Relaxed surfaces of TiC (Fm-3m)

Miller indices refer to the conventional cell with roughly a = 4.3 Å. A slab's termination, or an adsorbate's site, needn't be the most stable one. Unless it was free, the lattice is the bulk crystal's, which may come from another functional.

A (100) slab (4 C and 4 Ti atoms), relaxed in r2SCAN:
8
Lattice="3.0602 0 0 0 3.0602 0 0 0 21.1916" pbc="T T F"
C 1.53 1.53 7.324
Ti 0 0 7.43
C 0 0 9.512
Ti 1.53 1.53 9.529
Ti 0 0 11.663
C 1.53 1.53 11.68
Ti 1.53 1.53 13.762
C 0 0 13.868

A (100) slab with O added as an adsorbate (16 C, 1 O and 16 Ti atoms), relaxed in r2SCAN with the first 16 atoms held:
33
Lattice="6.1203 0 0 0 6.1203 0 0 0 21.1916" pbc="T T F"
C 1.53 1.53 6.074
C 4.59 1.53 6.074
C 1.53 4.59 6.074
C 4.59 4.59 6.074
Ti 0 0 6.18
Ti 3.06 0 6.18
Ti 0 3.06 6.18
Ti 3.06 3.06 6.18
C 0 0 8.262
C 3.06 0 8.262
Ti 1.53 1.53 8.279
Ti 4.59 1.53 8.279
C 0 3.06 8.262
C 3.06 3.06 8.262
Ti 1.53 4.59 8.279
Ti 4.59 4.59 8.279
Ti 3.06 0.002 10.41
C 1.531 1.527 10.432
C 4.589 1.527 10.432
Ti 0 3.066 10.424
Ti 3.06 3.078 10.392
C 1.535 4.596 10.431
C 4.585 4.596 10.431
Ti 0 6.094 10.411
Ti 1.564 1.58 12.488
Ti 4.557 1.58 12.488
C 0 2.979 12.548
C 3.06 3.088 12.625
Ti 1.549 4.591 12.552
Ti 4.571 4.591 12.552
C 3.06 6.109 12.615
C 0 0.068 12.729
O 0 5.299 13.761

A (100) slab with O added as an adsorbate (16 C, 1 O and 16 Ti atoms), relaxed in r2SCAN with the first 16 atoms held:
33
Lattice="6.1203 0 0 0 6.1203 0 0 0 21.1916" pbc="T T F"
C 1.53 1.53 6.074
C 4.59 1.53 6.074
C 1.53 4.59 6.074
C 4.59 4.59 6.074
Ti 0 0 6.18
Ti 3.06 0 6.18
Ti 0 3.06 6.18
Ti 3.06 3.06 6.18
C 0 0 8.262
C 3.06 0 8.262
Ti 1.53 1.53 8.279
Ti 4.59 1.53 8.279
C 0 3.06 8.262
C 3.06 3.06 8.262
Ti 1.53 4.59 8.279
Ti 4.59 4.59 8.279
C 1.53 1.53 10.425
C 4.581 1.532 10.436
Ti 3.049 3.049 10.391
Ti 6.119 3.053 10.413
C 1.532 4.581 10.436
C 4.588 4.588 10.433
Ti 3.053 6.119 10.413
Ti 0.016 0.016 10.45
Ti 1.536 1.536 12.548
Ti 4.557 1.549 12.517
Ti 4.536 4.536 12.474
Ti 1.549 4.557 12.517
C 3.035 3.035 12.599
C 6.115 3.093 12.598
C 3.093 6.115 12.598
C 6.081 6.081 12.584
O 0.38 0.38 13.79

A (100) slab with O added as an adsorbate (16 C, 1 O and 16 Ti atoms), relaxed in r2SCAN with the first 16 atoms held:
33
Lattice="6.1203 0 0 0 6.1203 0 0 0 21.1916" pbc="T T F"
C 1.53 1.53 6.074
C 4.59 1.53 6.074
C 1.53 4.59 6.074
C 4.59 4.59 6.074
Ti 0 0 6.18
Ti 3.06 0 6.18
Ti 0 3.06 6.18
Ti 3.06 3.06 6.18
C 0 0 8.262
C 3.06 0 8.262
Ti 1.53 1.53 8.279
Ti 4.59 1.53 8.279
C 0 3.06 8.262
C 3.06 3.06 8.262
Ti 1.53 4.59 8.279
Ti 4.59 4.59 8.279
Ti 3.06 0 10.407
C 1.538 1.538 10.432
C 4.583 1.538 10.432
Ti 0 3.06 10.407
Ti 3.06 3.06 10.396
C 1.538 4.583 10.432
C 4.583 4.583 10.432
Ti 0 0 10.468
C 0 0 12.48
Ti 1.559 1.559 12.515
Ti 4.561 1.559 12.515
Ti 1.559 4.561 12.515
Ti 4.561 4.561 12.515
C 3.06 0 12.626
C 0 3.06 12.626
C 3.06 3.06 12.576
O 0 0 13.797

A (100) slab (16 C and 16 Ti atoms), relaxed in HSE06+D4 with the first 16 atoms held:
32
Lattice="6.1203 0 0 0 6.1203 0 0 0 21.1916" pbc="T T F"
C 1.53 1.53 6.074
C 4.59 1.53 6.074
C 1.53 4.59 6.074
C 4.59 4.59 6.074
Ti 0 0 6.18
Ti 3.06 0 6.18
Ti 0 3.06 6.18
Ti 3.06 3.06 6.18
C 0 0 8.262
C 3.06 0 8.262
Ti 1.53 1.53 8.279
Ti 4.59 1.53 8.279
C 0 3.06 8.262
C 3.06 3.06 8.262
Ti 1.53 4.59 8.279
Ti 4.59 4.59 8.279
Ti 0 0 10.382
Ti 3.06 0 10.382
C 1.53 1.53 10.397
C 4.59 1.53 10.397
Ti 0 3.06 10.382
Ti 3.06 3.06 10.382
C 1.53 4.59 10.397
C 4.59 4.59 10.397
Ti 1.53 1.53 12.456
Ti 4.59 1.53 12.456
Ti 1.53 4.59 12.456
Ti 4.59 4.59 12.456
C 0 0 12.557
C 3.06 0 12.557
C 0 3.06 12.557
C 3.06 3.06 12.557

A (100) slab with O added as an adsorbate (16 C, 1 O and 16 Ti atoms), relaxed in HSE06+D4 with the first 16 atoms held:
33
Lattice="6.1203 0 0 0 6.1203 0 0 0 21.1916" pbc="T T F"
C 1.53 1.53 6.074
C 4.59 1.53 6.074
C 1.53 4.59 6.074
C 4.59 4.59 6.074
Ti 0 0 6.18
Ti 3.06 0 6.18
Ti 0 3.06 6.18
Ti 3.06 3.06 6.18
C 0 0 8.262
C 3.06 0 8.262
Ti 1.53 1.53 8.279
Ti 4.59 1.53 8.279
C 0 3.06 8.262
C 3.06 3.06 8.262
Ti 1.53 4.59 8.279
Ti 4.59 4.59 8.279
Ti 3.06 0.004 10.378
C 1.533 1.527 10.4
C 4.587 1.527 10.4
Ti 0 3.067 10.392
Ti 3.06 3.083 10.361
C 1.535 4.595 10.395
C 4.585 4.595 10.395
Ti 0 6.089 10.394
Ti 1.565 1.582 12.427
Ti 4.556 1.582 12.427
C 0 2.972 12.488
C 3.06 3.082 12.548
Ti 1.544 4.594 12.492
Ti 4.576 4.594 12.492
C 0 0.04 12.604
C 3.06 6.107 12.553
O 0 5.319 13.676
